Relaxed crystal structures

SrCaF4 (Cmc21), relaxed in r2SCAN:
{"group": "Cmc2_1", "cell": {"a": 4.271, "b": 16.505, "c": 5.49}, "sites": [["Sr", "4a", 0, 0.1838, 0], ["Ca", "4a", 0, 0.4168, 0.0522], ["F", "4a", 0, 0.1058, 0.5935], ["F", "4a", 0, 0.2975, 0.2737], ["F", "4a", 0, 0.3168, 0.77], ["F", "4a", 0, 0.4528, 0.4548]]}

CaZnF4 (Cmc21), relaxed in r2SCAN:
{"group": "Cmc2_1", "cell": {"a": 3.881, "b": 14.77, "c": 5.357}, "sites": [["Ca", "4a", 0, 0.1756, 0], ["Zn", "4a", 0, 0.4172, 0.0588], ["F", "4a", 0, 0.0991, 0.6037], ["F", "4a", 0, 0.2931, 0.2745], ["F", "4a", 0, 0.3305, 0.771], ["F", "4a", 0, 0.4602, 0.4253]]}
